Relaxed crystal structures

BaF2 (P4/nmm), relaxed in r2SCAN:
{"group": "P4/nmm", "origin": 2, "cell": {"a": 4.006, "c": 6.764}, "sites": [["Ba", "2c", 0.25, 0.25, 0.2429], ["F", "2a", 0.75, 0.25, 0], ["F", "2c", 0.25, 0.25, 0.6355]]}
